Relaxed surfaces of Cs2CdTe2 (Ibam)

Miller indices refer to the conventional cell with roughly a = 8.0 Å, b = 15.6 Å, c = 7.5 Å. A slab's termination, or an adsorbate's site, needn't be the most stable one. Unless it was free, the lattice is the bulk crystal's, which may come from another functional.

A (010) slab (4 Cd, 8 Cs and 8 Te atoms), relaxed in r2SCAN:
20
Lattice="7.4821 0 0 0 8.0118 0 0 0 28.5789" pbc="T T F"
Cs 3.741 1.521 8.211
Cs 0 6.491 8.211
Te 0 2.471 8.824
Te 3.741 5.541 8.824
Cd 1.871 4.006 10.413
Cd 5.612 4.006 10.413
Te 3.741 2.482 12
Te 0 5.529 12
Cs 0 1.432 12.641
Cs 3.741 6.579 12.641
Cs 3.741 2.574 15.937
Cs 0 5.438 15.937
Te 0 1.524 16.579
Te 3.741 6.488 16.579
Cd 1.871 0 18.166
Cd 5.612 0 18.166
Te 3.741 1.535 19.755
Te 0 6.477 19.755
Cs 0 2.485 20.368
Cs 3.741 5.527 20.368

A (110) slab (4 Cd, 8 Cs and 8 Te atoms), relaxed in r2SCAN:
20
Lattice="7.4821 0 0 3.741 8.7272 0 0 0 30.1172" pbc="T T F"
Cs 7.482 0.781 8.386
Te 3.741 0.68 9.425
Cs 7.482 5.602 10.34
Te 3.741 6.652 10.884
Cd 1.896 0.001 11.533
Cd 5.586 0.001 11.533
Te 7.482 2.127 12.093
Cs 3.741 3.187 12.655
Te 7.482 8.014 13.63
Cs 3.741 7.951 14.811
Cs 7.482 4.454 15.306
Te 3.741 4.391 16.487
Cs 3.741 0.491 17.462
Te 7.482 1.551 18.024
Cd 1.896 3.677 18.584
Cd 5.586 3.677 18.584
Te 7.482 5.752 19.233
Cs 3.741 6.803 19.777
Te 3.741 2.998 20.692
Cs 7.482 2.897 21.731

A (130) slab (6 Cd, 12 Cs and 12 Te atoms), relaxed in r2SCAN:
30
Lattice="7.4821 0 0 3.741 14.3018 0 0 0 31.5964" pbc="T T F"
Cs 7.482 6.226 8.309
Te 3.741 6.433 9.343
Te 7.482 8.981 10.997
Cs 3.741 10.072 10.964
Cd 1.878 6.819 11.509
Cd 5.604 6.819 11.509
Cs 3.741 3.492 11.939
Te 7.482 4.679 11.897
Cs 7.482 12.453 12.676
Te 3.741 12.981 13.632
Te 3.741 7.215 13.682
Cs 7.482 7.73 14.757
Cs 7.482 2.502 15.145
Te 3.741 1.265 15.197
Cd 5.572 13.464 15.798
Cd 9.392 13.464 15.798
Te 7.482 11.362 16.399
Cs 3.741 10.125 16.452
Cs 3.741 4.897 16.84
Te 7.482 5.412 17.914
Te 3.741 13.948 17.964
Cs 3.741 0.174 18.921
Te 3.741 7.948 19.699
Cs 7.482 9.135 19.658
Cd 1.863 5.808 20.087
Cd 5.619 5.808 20.087
Cs 7.482 2.555 20.633
Te 3.741 3.647 20.599
Te 7.482 6.194 22.253
Cs 3.741 6.402 23.287

A (120) slab (8 Cd, 16 Cs and 16 Te atoms), relaxed in r2SCAN with the first 20 atoms held:
40
Lattice="7.4821 0 0 0 22.2986 0 0 0 31.516" pbc="T T F"
Te 0 14.003 13.778
Cs 3.741 19.479 13.762
Cs 3.741 2.36 14.17
Te 0 7.954 14.268
Cd 1.871 5.757 14.365
Cd 5.612 5.757 14.365
Te 0 3.561 14.462
Cs 3.741 9.155 14.56
Cs 3.741 14.334 14.968
Te 0 19.81 14.952
Cs 0 11.208 16.547
Te 3.741 5.732 16.564
Cs 0 16.388 16.956
Te 3.741 21.982 17.054
Te 3.741 17.589 17.248
Cd 1.871 19.785 17.151
Cd 5.612 19.785 17.151
Cs 0 0.884 17.346
Te 3.741 11.539 17.738
Cs 0 6.063 17.754
Cs 3.741 14.095 8.347
Te 0 14.115 9.398
Cs 0 5.474 11.143
Cs 0 10.719 11.44
Te 3.741 16.3 11.532
Te 3.741 11.886 11.598
Cd 1.874 14.065 11.587
Cd 5.608 14.065 11.587
Cs 0 17.365 11.763
Te 3.741 5.731 12.165
Te 0 19.812 19.351
Cs 3.741 8.177 19.753
Cd 1.867 11.477 19.929
Cd 5.615 11.477 19.929
Te 0 13.657 19.918
Te 0 9.242 19.984
Cs 3.741 14.824 20.076
Cs 3.741 20.068 20.373
Te 3.741 11.427 22.118
Cs 0 11.447 23.169
